Relaxed structures from a DFT study of SiI4 adsorbed on Si(100)-(2×1), with one OH and one H on each dimer, and every OH on the same side of the row

They can include metastable forms and reference structures, such as a clean host or a free molecule. Learned potentials proposed many of the starting structures, and made any amorphous part.

A slab (H24I4O4Si57), relaxed in r2SCAN+rVV10 with the first 32 atoms held:
89
Lattice="10.8715 0 0 0 10.8715 0 0 0 32" pbc="T T F"
H 0.806 0.806 5.006
H 6.239 0.804 5
H 1.912 1.912 5.006
H 7.35 1.914 5
H 3.524 3.524 5.006
H 8.957 3.522 5
H 4.63 4.63 5.006
H 10.068 4.632 5
H 0.804 6.239 5
H 6.242 6.242 5.006
H 7.348 7.348 5.006
H 1.914 7.35 5
H 3.522 8.957 5
H 8.959 8.959 5.006
H 4.632 10.068 5
H 10.066 10.066 5.006
Si 0 0 5.928
Si 5.436 0 5.928
Si 2.718 2.718 5.928
Si 8.154 2.718 5.928
Si 0 5.436 5.928
Si 5.436 5.436 5.928
Si 2.718 8.154 5.928
Si 8.154 8.154 5.928
Si 4.077 1.359 7.287
Si 9.513 1.359 7.287
Si 1.359 4.077 7.287
Si 6.795 4.077 7.287
Si 4.077 6.795 7.287
Si 9.513 6.795 7.287
Si 1.359 9.513 7.287
Si 6.795 9.513 7.287
Si 8.134 0.024 8.644
Si 5.464 2.703 8.644
Si 10.847 2.739 8.643
Si 8.168 5.407 8.645
Si 2.697 5.462 8.643
Si 0.028 8.139 8.644
Si 5.412 8.175 8.643
Si 2.733 10.844 8.644
Si 1.344 1.348 9.92
Si 4.087 4.091 9.921
Si 6.779 6.782 9.924
Si 9.524 9.524 9.925
Si 6.804 1.367 10.079
Si 9.504 4.067 10.08
Si 1.368 6.804 10.08
Si 4.073 9.507 10.079
Si 2.745 2.69 11.198
Si 8.181 8.122 11.204
Si 10.861 0.012 11.281
Si 5.423 5.444 11.283
Si 0.005 5.43 11.45
Si 5.44 0 11.453
Si 8.159 2.71 11.505
Si 2.727 8.151 11.5
Si 1.441 3.979 12.639
Si 6.877 9.417 12.643
Si 4.021 1.426 12.71
Si 6.725 4.145 12.744
Si 9.457 6.847 12.712
Si 1.304 9.592 12.738
Si 9.568 1.288 12.81
Si 4.131 6.73 12.809
Si 2.231 0.523 13.937
Si 4.927 3.215 13.945
Si 3.167 4.882 13.946
Si 7.666 5.939 13.941
Si 5.98 7.676 13.947
Si 10.381 8.643 13.916
Si 8.618 10.297 13.946
Si 0.53 2.251 13.954
H 2.648 0.182 15.327
H 5.277 2.832 15.346
H 8.039 5.584 15.345
H 10.745 8.254 15.309
O 0.156 2.793 15.484
O 2.482 5.093 15.454
O 5.638 8.21 15.491
O 7.953 10.481 15.47
H 0.72 3.517 15.788
H 6.226 8.92 15.785
H 2.82 5.788 16.031
H 8.574 10.674 16.183
I 2.98 8.348 17.116
I 0.1 0.137 17.531
I 10.138 7.095 18.112
Si 0.936 8.854 18.367
I 1.486 9.102 20.729

A slab (H24I4O4Si57), relaxed in r2SCAN+rVV10 with the first 32 atoms held:
89
Lattice="10.8715 0 0 0 10.8715 0 0 0 32" pbc="T T F"
H 0.806 0.806 5.006
H 6.239 0.804 5
H 1.912 1.912 5.006
H 7.35 1.914 5
H 3.524 3.524 5.006
H 8.957 3.522 5
H 4.63 4.63 5.006
H 10.068 4.632 5
H 0.804 6.239 5
H 6.242 6.242 5.006
H 7.348 7.348 5.006
H 1.914 7.35 5
H 3.522 8.957 5
H 8.959 8.959 5.006
H 4.632 10.068 5
H 10.066 10.066 5.006
Si 0 0 5.928
Si 5.436 0 5.928
Si 2.718 2.718 5.928
Si 8.154 2.718 5.928
Si 0 5.436 5.928
Si 5.436 5.436 5.928
Si 2.718 8.154 5.928
Si 8.154 8.154 5.928
Si 4.077 1.359 7.287
Si 9.513 1.359 7.287
Si 1.359 4.077 7.287
Si 6.795 4.077 7.287
Si 4.077 6.795 7.287
Si 9.513 6.795 7.287
Si 1.359 9.513 7.287
Si 6.795 9.513 7.287
Si 8.133 0.026 8.643
Si 5.464 2.703 8.644
Si 10.848 2.739 8.643
Si 8.169 5.408 8.644
Si 2.698 5.46 8.644
Si 0.028 8.139 8.645
Si 5.41 8.175 8.642
Si 2.732 10.843 8.645
Si 1.343 1.346 9.924
Si 4.088 4.088 9.925
Si 6.78 6.784 9.92
Si 9.522 9.528 9.921
Si 6.803 1.368 10.08
Si 9.508 4.071 10.078
Si 1.369 6.803 10.079
Si 4.068 9.503 10.08
Si 2.745 2.686 11.204
Si 8.181 8.126 11.199
Si 10.858 0.009 11.284
Si 5.425 5.449 11.28
Si 5.44 10.866 11.45
Si 8.163 2.715 11.499
Si 0.004 5.436 11.453
Si 2.723 8.146 11.505
Si 1.44 3.982 12.643
Si 6.876 9.415 12.64
Si 4.022 1.412 12.713
Si 6.739 4.157 12.736
Si 9.456 6.862 12.71
Si 1.289 9.582 12.744
Si 9.566 1.295 12.809
Si 4.131 6.724 12.81
Si 2.23 0.504 13.941
Si 0.544 2.241 13.948
Si 4.947 3.208 13.916
Si 3.183 4.861 13.945
Si 7.667 5.958 13.936
Si 10.363 8.652 13.945
Si 8.602 10.318 13.947
Si 5.966 7.686 13.953
H 2.602 0.15 15.345
H 5.311 2.822 15.309
H 8.084 5.616 15.326
H 10.713 8.269 15.346
O 0.202 2.777 15.491
O 2.515 5.042 15.469
O 5.593 8.224 15.486
O 7.916 10.529 15.454
H 0.791 3.487 15.785
H 6.156 8.948 15.789
H 8.253 0.353 16.032
H 3.135 5.237 16.183
I 8.408 2.907 17.115
I 5.528 5.564 17.53
I 4.694 1.651 18.109
Si 6.364 3.41 18.366
I 6.911 3.658 20.729

A slab (H24I4O4Si57), relaxed in r2SCAN+rVV10 with the first 32 atoms held:
89
Lattice="10.8715 0 0 0 10.8715 0 0 0 32" pbc="T T F"
H 0.806 0.806 5.006
H 6.239 0.804 5
H 1.912 1.912 5.006
H 7.35 1.914 5
H 3.524 3.524 5.006
H 8.957 3.522 5
H 4.63 4.63 5.006
H 10.068 4.632 5
H 0.804 6.239 5
H 6.242 6.242 5.006
H 7.348 7.348 5.006
H 1.914 7.35 5
H 3.522 8.957 5
H 8.959 8.959 5.006
H 4.632 10.068 5
H 10.066 10.066 5.006
Si 0 0 5.928
Si 5.436 0 5.928
Si 2.718 2.718 5.928
Si 8.154 2.718 5.928
Si 0 5.436 5.928
Si 5.436 5.436 5.928
Si 2.718 8.154 5.928
Si 8.154 8.154 5.928
Si 4.077 1.359 7.287
Si 9.513 1.359 7.287
Si 1.359 4.077 7.287
Si 6.795 4.077 7.287
Si 4.077 6.795 7.287
Si 9.513 6.795 7.287
Si 1.359 9.513 7.287
Si 6.795 9.513 7.287
Si 8.13 0.021 8.643
Si 5.451 2.69 8.644
Si 10.852 2.742 8.644
Si 8.182 5.421 8.644
Si 2.693 5.457 8.642
Si 0.015 8.126 8.645
Si 5.415 8.18 8.643
Si 2.746 10.857 8.644
Si 1.37 1.371 9.925
Si 4.062 4.066 9.92
Si 6.804 6.809 9.921
Si 9.497 9.501 9.924
Si 6.791 1.353 10.079
Si 9.522 4.085 10.079
Si 1.351 6.785 10.08
Si 4.085 9.522 10.079
Si 5.463 5.408 11.198
Si 0.027 10.84 11.205
Si 2.707 2.731 11.281
Si 8.14 8.162 11.284
Si 2.723 8.148 11.449
Si 8.158 2.718 11.454
Si 0.006 5.428 11.505
Si 5.444 10.869 11.499
Si 9.595 1.264 12.645
Si 4.159 6.697 12.638
Si 4.021 1.439 12.738
Si 6.739 4.144 12.71
Si 9.443 6.862 12.744
Si 1.304 9.565 12.711
Si 1.414 4.006 12.81
Si 6.848 9.448 12.808
Si 2.228 0.489 13.916
Si 0.466 2.144 13.948
Si 4.949 3.241 13.937
Si 7.644 5.934 13.945
Si 5.885 7.601 13.946
Si 10.384 8.656 13.94
Si 8.698 10.392 13.947
Si 3.248 4.97 13.953
H 2.593 0.099 15.308
H 5.367 2.899 15.326
H 7.995 5.552 15.347
H 10.757 8.302 15.344
O 8.356 0.054 15.491
O 10.673 2.33 15.472
O 2.874 5.513 15.484
O 5.197 7.814 15.452
H 8.95 0.756 15.79
H 3.442 6.234 15.787
H 5.535 8.507 16.032
H 0.422 2.526 16.186
I 5.697 0.194 17.12
I 2.824 2.862 17.53
I 1.978 9.82 18.102
Si 3.65 0.704 18.365
I 4.194 0.946 20.73
